Relaxed structures: GaAs0.25P0.75/In0.0625Al0.1875Ga0.75P on GaAs(001)

Each layer is strained to the substrate's lattice, and an alloy is one quasirandom cell.

Bulk In0.0625Al0.1875Ga0.75P, strained in its (001) plane (3 Al, 12 Ga, 1 In and 16 P atoms), relaxed in r2SCAN+rVV10:
32
Lattice="7.9917 0 0 0 7.9917 0 0 0 10.59" pbc="T T T"
Ga 3.991 -0.001 0.667
In 7.99 0.002 0.663
Ga 0.004 3.997 0.655
Ga 3.994 3.996 0.661
P 1.999 3.997 1.989
P 5.996 3.996 1.99
P 2.09 0 2.067
P 5.894 0 2.074
Ga 2.016 2.013 3.336
Al 5.979 2.013 3.331
Ga 2.016 5.98 3.336
Al 5.979 5.978 3.33
P 0.002 1.997 4.63
P 0.003 5.994 4.628
P 3.997 2.011 4.656
P 3.996 5.981 4.654
Ga 0.003 3.997 5.953
Ga 3.993 3.998 5.958
Ga 0.004 7.99 5.957
Ga 3.994 7.99 5.961
P 1.998 -0.001 7.283
P 2.011 3.996 7.258
P 5.98 3.995 7.258
P 5.995 7.99 7.284
Ga 2.012 2.013 8.581
Al 5.979 2.014 8.581
Ga 2.012 5.977 8.58
Ga 5.979 5.976 8.579
P 0 2.094 9.844
P 0 5.902 9.848
P 3.993 1.997 9.924
P 3.994 5.994 9.925

A superlattice of the two layers (5 Al, 6 As, 41 Ga, 2 In and 42 P atoms), relaxed in r2SCAN:
96
Lattice="7.9917 0 0 0 7.9917 0 0 0 31.9115" pbc="T T T"
Ga 4.041 7.983 0.647
Ga 7.949 0.003 0.655
Ga 0 3.994 0.697
Ga 3.997 4.004 0.72
P 1.999 4.002 2.021
P 5.994 4 2.021
As 2.005 7.988 2.005
P 5.988 7.987 2.008
Ga 5.951 1.998 3.319
Ga 5.994 5.993 3.34
Ga 2.043 2.041 3.352
Ga 1.999 5.953 3.373
P 4.003 2.005 4.691
As 7.986 2.002 4.689
P 4.002 5.987 4.668
P 7.986 5.988 4.668
Ga 4.003 4.01 6.003
Ga 7.986 4.05 6.033
Ga 0.001 7.936 6.021
Ga 3.996 7.977 5.991
P 2.003 4.018 7.327
P 5.989 4.019 7.325
P 2.002 7.968 7.319
P 5.991 7.968 7.317
Ga 1.995 1.993 8.598
Ga 5.997 2 8.586
Ga 2.002 5.998 8.676
Ga 5.99 5.991 8.665
As 4.003 1.993 9.985
As 7.984 2 10.001
P 4.003 5.996 9.978
P 7.984 5.99 9.996
Ga 3.998 4.052 11.324
Ga 4.04 7.933 11.336
Ga 7.989 4.044 11.372
Ga 7.944 7.941 11.353
P 2.027 4.02 12.657
P 5.963 4.016 12.657
As 2.006 7.966 12.703
P 5.982 7.964 12.704
Ga 5.929 2.017 13.964
Ga 2.062 2.061 13.997
Ga 5.97 5.965 14.03
Ga 2.017 5.927 14.066
As 7.984 2.1 15.288
P 7.982 5.886 15.31
P 4.003 2.008 15.375
P 4.001 5.982 15.397
Ga 3.994 0.001 16.71
Ga 4.005 3.995 16.724
In 7.989 7.955 16.733
Ga 7.981 4.032 16.754
P 2.005 4.002 18.053
P 5.985 4.002 18.076
P 2.097 7.99 18.122
P 5.888 7.991 18.133
Ga 2.016 2.012 19.393
Al 5.978 2.01 19.394
Ga 2.029 5.983 19.401
Al 5.971 5.986 19.402
P 0.002 1.996 20.687
P 3.996 2.01 20.717
P 0.005 5.998 20.684
P 3.997 5.984 20.729
Ga 3.993 0.002 22.027
Ga 0.003 3.998 22.008
Ga 3.993 3.996 22.022
Ga 0.004 7.991 22.015
P 1.996 0.001 23.341
P 5.997 0.001 23.343
P 2.008 3.996 23.318
P 5.983 3.996 23.318
Ga 2.01 2.012 24.637
Al 5.98 2.014 24.639
Ga 2.01 5.981 24.636
Ga 5.981 5.979 24.636
P 0.001 2.091 25.9
P 0.002 5.907 25.906
P 3.992 1.996 25.977
P 3.993 5.997 25.979
Ga 3.991 0 27.315
In 7.99 0.004 27.317
Ga 0.007 3.997 27.292
Ga 3.99 3.997 27.297
P 1.999 3.998 28.629
P 5.996 3.996 28.611
P 2.092 0.002 28.72
P 5.892 0.002 28.725
Ga 2.019 2.019 29.986
Al 5.977 2.03 29.963
Ga 2.015 5.975 29.981
Al 5.98 5.964 29.958
P 4.007 2.03 31.3
P 7.985 2.01 31.263
P 4.007 5.962 31.285
P 7.984 5.983 31.265
